Relaxed structures: amorphous Al75Ti25 oxide

A learned potential made each cell by melting and quenching, and DFT then relaxed it at 0 K.

A cell of the glass, with its volume free (Al28O62Ti10), relaxed in r2SCAN+rVV10:
100
Lattice="10.2999 0 0 0 10.2999 0 0 0 10.2999" pbc="T T T"
Ti 6.842 8.215 0.131
Ti 7.884 3.212 0.229
O 6.155 4.384 0.579
Al 5.433 1.257 0.657
O 3.307 4.791 0.693
O 9.727 7.648 0.845
O 0.912 10.09 0.784
O 1.321 2.644 0.937
O 8.864 4.71 0.897
Ti 3.747 7.143 0.907
O 3.596 9.02 0.987
Al 1.662 4.367 1.291
O 8.088 2.099 1.602
Al 4.732 4.364 1.743
O 4.928 2.551 1.816
Al 1.056 1.171 1.934
O 7.118 8.121 1.988
O 2.357 7.227 2.127
O 5.938 0.252 2.159
O 5.001 6.233 2.169
Al 8.885 8.025 2.382
O 9.087 9.726 2.596
Ti 2.821 9.067 2.724
O 2.49 0.657 2.854
O 1.467 4.927 2.89
O 10.138 1.727 3.002
Ti 8.358 0.969 3.18
Al 5.468 1.643 3.206
Al 1.165 6.701 3.331
O 9.59 6.712 3.348
Al 6.131 8.95 3.392
O 4.311 4.387 3.543
O 4.305 8.838 3.625
O 1.254 8.507 3.782
O 6.928 2.223 3.922
Al 5.515 5.895 3.866
Al 2.695 4.501 4.305
O 7.047 4.945 4.251
O 1.95 2.885 4.413
O 9.492 3.948 4.401
Al 8.748 5.541 4.383
O 6.394 7.444 4.411
O 7.195 9.941 4.439
O 4.502 1.209 4.571
Al 2.729 1.308 4.675
Ti 0.077 2.414 4.753
O 2.136 6.21 4.757
O 8.958 1.217 5.105
O 1.234 0.589 5.165
Al 7.175 3.396 5.156
Al 0.944 9.231 5.351
O 4.76 6.026 5.527
Al 8.195 9.968 5.946
O 8.793 6.229 5.986
O 9.671 8.904 5.974
O 5.675 3.208 6.188
O 3.142 4.312 6.161
Ti 3.097 6.85 6.166
Al 6.221 7.333 6.219
Al 4.892 1.623 6.277
O 2.041 8.373 6.439
O 3.177 1.67 6.559
O 8.212 3.513 6.604
O 0.429 2.682 6.709
Al 4.867 4.687 6.759
O 4.702 8.024 6.886
Al 2.167 3.031 6.97
O 7.496 8.436 6.967
Al 9.181 7.629 7.145
O 6.489 5.801 7.226
O 5.643 0.447 7.31
Al 8.18 5.126 7.366
O 8.294 0.735 7.472
Al 9.16 2.283 7.47
O 2.214 6.247 7.625
Al 4.764 9.361 7.994
O 9.422 6.123 8.245
Al 1.914 7.928 8.298
O 4.456 4.948 8.497
O 2.073 3.618 8.625
O 0.24 8.425 8.625
O 3.1 9.278 8.571
Al 7.121 0.331 8.751
O 1.375 1.06 8.91
O 7.555 4.365 8.9
O 9.437 2.664 9.217
Al 2.698 5.23 9.165
Ti 6.112 5.455 9.375
O 5.84 9.494 9.41
Al 0.889 2.631 9.495
O 2.652 7.007 9.748
O 6.68 1.727 9.774
O 7.64 6.76 9.805
Ti 2.557 0.139 9.874
O 8.244 9.567 9.859
O 5.305 7.107 10.027
O 3.919 1.19 10.081
Ti 9.514 5.984 10.143
Al 9.948 9.152 10.146
O 0.913 5.178 10.203

A cell of the glass, with its volume free (Al28O60Ti9), relaxed in r2SCAN+rVV10:
97
Lattice="10.1022 0 0 0 10.1022 0 0 0 10.1022" pbc="T T T"
Al 6.418 5.659 0.079
O 0.875 6.391 0.154
O 0.768 3.025 0.448
O 8.611 1.18 0.469
Al 4.964 2.672 0.468
Ti 9.685 9.732 0.46
Al 9.103 2.884 0.588
O 5.689 7.235 0.558
Al 2.836 0.288 0.69
O 8.148 5.892 0.664
O 3.193 2.045 0.753
O 5.532 4.38 0.986
Al 6.946 0.936 1.347
O 3.058 7.419 1.322
O 2.885 4.691 1.463
Al 1.793 6.141 1.618
Al 2.083 3.149 1.66
O 6.984 9.359 1.922
O 5.535 1.877 2.071
O 8.572 3.624 2.067
Al 6.008 7.906 2.205
O 9.741 9.249 2.157
Al 4.482 5.046 2.423
Al 8.791 5.394 2.448
O 2.464 9.983 2.354
O 0.504 5.197 2.655
O 5.842 6.211 2.848
O 7.858 1.294 2.945
Al 2.908 8.287 2.893
O 4.614 8.801 2.855
O 1.304 7.439 2.996
O 1.663 2.375 3.156
O 8.489 7.04 3.2
Al 8.138 2.882 3.647
O 4.35 3.694 3.618
O 3.16 5.918 3.638
Al 7.412 9.838 3.681
Al 5.157 2.102 3.77
Ti 9.882 8.363 3.772
Al 2.177 0.781 3.906
O 7.907 4.826 4.102
Al 1.329 5.958 4.13
O 6.512 8.25 4.142
Al 6.979 6.521 4.256
O 0.872 9.793 4.441
O 3.865 1.044 4.553
O 6.598 2.811 4.749
Al 1.007 3 4.7
O 3.088 8.376 4.691
Ti 4.873 9.111 4.732
O 6.163 0.486 4.767
O 9.467 2.475 4.752
O 8.69 9.425 4.845
O 1.652 4.521 5.113
Ti 3.667 4.78 5.168
O 0.218 6.846 5.218
O 5.587 5.458 5.329
O 1.68 1.663 5.622
Ti 9.851 0.619 5.795
Ti 6.975 4.443 5.836
Al 6.523 1.585 6.229
O 7.575 6.707 6.168
O 5.009 8.009 6.257
O 3.826 3.379 6.376
Al 3.409 1.428 6.513
O 3.333 6.086 6.47
Al 9.281 6.209 6.48
Al 3.159 7.94 6.46
O 8.785 4.48 6.584
O 8.183 1.306 6.775
O 3.089 9.736 6.769
O 6.634 3.237 7.146
O 5.148 1.032 7.188
O 0.27 9.959 7.244
Al 6.28 7.362 7.332
Ti 8.534 3.001 7.712
O 0.212 2.593 7.912
O 1.981 7.92 7.863
Ti 4.101 4.857 8.037
Al 1.826 9.742 8.047
O 9.896 6.348 8.09
O 2.57 1.467 8.188
O 2.061 4.597 8.259
O 5.985 5.822 8.355
O 6.311 8.733 8.375
Al 1.647 6.342 8.604
Al 5.418 0.074 8.692
Ti 1.694 2.905 8.825
O 4.363 3.479 9.038
O 3.507 6.352 9.082
O 8.214 3.576 9.363
Al 9.327 6.72 9.728
O 8.969 8.414 9.694
O 3.999 9.468 9.743
O 5.982 1.278 9.888
O 1.349 9.984 9.86
Al 4.113 7.682 10.052
